Relaxed structures: Fd-3m Si(111) on Cmcm InBr(010)

5 cells of Si(111) on 3 of InBr(010), with [1-21] along [10-1]; the film is strained by −0.1% and −4.0% in the plane and +1.1% along its normal. The learned potential PET-MAD placed the film on the substrate, for up to three pairs of terminations. DFT then relaxed up to 6 Å on each side of the interface, with the rest of the substrate held and the rest of the film rigid, and the same atoms of each slab alone.

The interface (Br24H5In24Si80), relaxed in r2SCAN+rVV10:
133
Lattice="4.4992 4.5398 0 -8.9983 4.5398 0 0 0 64" pbc="T T F"
In -4.498 3.402 7.275
In 0.002 3.402 7.275
In -4.498 7.942 7.275
Br -2.25 1.142 7.863
Br -6.749 5.682 7.863
Br -2.25 5.682 7.863
Br -4.499 3.412 10.266
Br 0 3.412 10.266
Br -4.499 7.952 10.266
In -2.249 1.138 10.846
In -6.748 5.678 10.846
In -2.249 5.678 10.846
In -6.749 3.405 13.418
In -2.25 3.405 13.418
In 2.25 3.405 13.418
Br 0 1.135 14.012
Br -4.499 5.675 14.012
Br 0 5.675 14.012
Br -6.749 3.405 16.403
Br -2.25 3.405 16.403
Br 2.25 3.405 16.403
In 0 1.135 16.997
In -4.499 5.675 16.997
In 0 5.675 16.997
In -4.499 3.405 19.526
In 0 3.405 19.526
In -4.499 7.945 19.526
Br -2.25 1.135 20.119
Br -6.749 5.675 20.119
Br -2.25 5.675 20.119
Br -4.499 3.405 22.511
Br 0 3.405 22.511
Br -4.499 7.945 22.511
In -2.25 1.135 23.105
In -6.749 5.675 23.105
In -2.25 5.675 23.105
In -2.266 3.38 25.742
In 2.121 3.513 25.777
Br 0.031 1.356 25.884
In -6.817 3.602 26.075
Br -0.078 5.489 26.278
Br -4.533 5.045 27.614
Br -2.015 2.6 28.727
Br 1.862 3.388 28.781
Br -3.482 8.405 28.815
In 0.209 1.622 29.741
In -0.26 5.89 29.785
In -4.571 5.1 30.34
Si -5.982 3.549 32.186
Si -2.609 4.47 32.177
Si 1.051 5.274 32.195
Si -5.171 6.973 32.215
Si 0.147 1.637 32.299
Si -3.654 8.583 32.941
Si -1.976 2.336 32.968
Si 1.736 3.18 32.968
Si -1.019 5.946 33.016
Si -4.575 5.011 33.319
Si -1.887 2.309 35.346
Si 1.723 3.213 35.347
Si -3.683 8.64 35.327
Si -0.999 5.93 35.38
Si -4.587 5.013 35.592
Si -3.957 2.887 36.241
Si -0.365 3.835 36.197
Si 3.238 4.75 36.186
Si -6.713 5.659 36.227
Si -3.054 6.591 36.243
Si -3.965 2.932 38.569
Si -0.365 3.84 38.569
Si 3.234 4.748 38.569
Si -6.664 5.656 38.569
Si -3.065 6.564 38.569
Si 0.249 1.742 39.39
Si -6.05 3.558 39.39
Si -2.451 4.466 39.39
Si 1.148 5.374 39.39
Si -5.15 7.19 39.39
Si 0.235 1.721 41.74
Si -6.064 3.537 41.74
Si -2.465 4.445 41.74
Si 1.134 5.353 41.74
Si -5.164 7.169 41.74
Si -1.851 2.348 42.561
Si 1.748 3.256 42.561
Si -8.15 4.164 42.561
Si -4.55 5.072 42.561
Si -0.951 5.979 42.561
Si -1.865 2.326 44.911
Si 1.734 3.234 44.911
Si -8.164 4.142 44.911
Si -4.564 5.05 44.911
Si -0.965 5.958 44.911
Si -3.95 2.953 45.731
Si -0.351 3.861 45.731
Si 3.248 4.769 45.731
Si -6.65 5.677 45.731
Si -3.051 6.585 45.731
Si -3.965 2.932 48.082
Si -0.365 3.84 48.082
Si 3.234 4.748 48.082
Si -6.664 5.656 48.082
Si -3.065 6.564 48.082
Si 0.249 1.742 48.902
Si -6.05 3.558 48.902
Si -2.451 4.466 48.902
Si 1.148 5.374 48.902
Si -5.15 7.19 48.902
Si 0.252 1.75 51.246
Si -6.047 3.566 51.246
Si -2.448 4.474 51.246
Si 1.152 5.382 51.246
Si -5.147 7.198 51.246
Si -1.833 2.381 52.061
Si 1.767 3.289 52.061
Si -8.132 4.197 52.061
Si -4.532 5.105 52.061
Si -0.933 6.013 52.061
Si -1.841 2.383 54.406
Si 1.758 3.291 54.406
Si -8.14 4.199 54.406
Si -4.54 5.107 54.406
Si -0.941 6.015 54.406
Si -3.924 3.014 55.197
Si -0.325 3.921 55.197
Si 3.274 4.829 55.197
Si -6.624 5.737 55.197
Si -3.024 6.645 55.197
H -3.918 3.023 56.69
H -0.319 3.931 56.69
H 3.281 4.839 56.69
H -6.617 5.747 56.69
H -3.018 6.655 56.69

The strained slab of Fd-3m Si(111) alone (H5Si80), relaxed in r2SCAN+rVV10:
85
Lattice="4.4992 4.5398 0 -8.9983 4.5398 0 0 0 38.4" pbc="T T F"
Si -2.556 4.413 6.671
Si -5.185 7.063 6.672
Si 0.182 1.671 7.71
Si -6.063 3.525 7.701
Si 1.098 5.287 7.708
Si -1.951 2.501 7.907
Si 1.915 3.145 7.91
Si -4.464 5.146 7.861
Si -1.13 5.809 7.878
Si -3.813 8.514 7.875
Si -4.574 5.04 10.233
Si -1.881 2.321 10.294
Si 1.731 3.219 10.295
Si -8.176 4.128 10.277
Si -0.98 5.948 10.279
Si -3.975 2.957 11.095
Si -0.356 3.856 11.105
Si 3.24 4.766 11.107
Si -6.648 5.653 11.094
Si -3.068 6.571 11.11
Si -3.969 2.939 13.454
Si -0.37 3.847 13.454
Si 3.229 4.755 13.454
Si -6.669 5.663 13.454
Si -3.07 6.571 13.454
Si 0.244 1.75 14.275
Si -6.055 3.566 14.275
Si -2.456 4.474 14.275
Si 1.144 5.382 14.275
Si -5.155 7.197 14.275
Si 0.23 1.728 16.625
Si -6.069 3.544 16.625
Si -2.47 4.452 16.625
Si 1.13 5.36 16.625
Si -5.169 7.176 16.625
Si -1.856 2.355 17.445
Si 1.744 3.263 17.445
Si -8.155 4.171 17.445
Si -4.555 5.079 17.445
Si -0.956 5.987 17.445
Si -1.87 2.334 19.796
Si 1.729 3.242 19.796
Si -8.169 4.15 19.796
Si -4.569 5.058 19.796
Si -0.97 5.966 19.796
Si -3.955 2.96 20.616
Si -0.356 3.868 20.616
Si 3.243 4.776 20.616
Si -6.655 5.684 20.616
Si -3.055 6.592 20.616
Si -3.969 2.939 22.966
Si -0.37 3.847 22.966
Si 3.229 4.755 22.966
Si -6.669 5.663 22.966
Si -3.07 6.571 22.966
Si 0.244 1.75 23.787
Si -6.055 3.566 23.787
Si -2.456 4.474 23.787
Si 1.144 5.382 23.787
Si -5.155 7.197 23.787
Si 0.247 1.757 26.131
Si -6.052 3.573 26.131
Si -2.452 4.481 26.131
Si 1.147 5.389 26.131
Si -5.152 7.205 26.131
Si -1.837 2.389 26.946
Si 1.762 3.297 26.946
Si -8.136 4.205 26.946
Si -4.537 5.113 26.946
Si -0.938 6.021 26.946
Si -1.846 2.39 29.291
Si 1.754 3.298 29.291
Si -8.145 4.206 29.291
Si -4.545 5.114 29.291
Si -0.946 6.022 29.291
Si -3.929 3.021 30.081
Si -0.33 3.929 30.081
Si 3.27 4.837 30.081
Si -6.628 5.745 30.081
Si -3.029 6.653 30.081
H -3.923 3.031 31.575
H -0.323 3.939 31.575
H 3.276 4.846 31.575
H -6.622 5.755 31.575
H -3.023 6.662 31.575
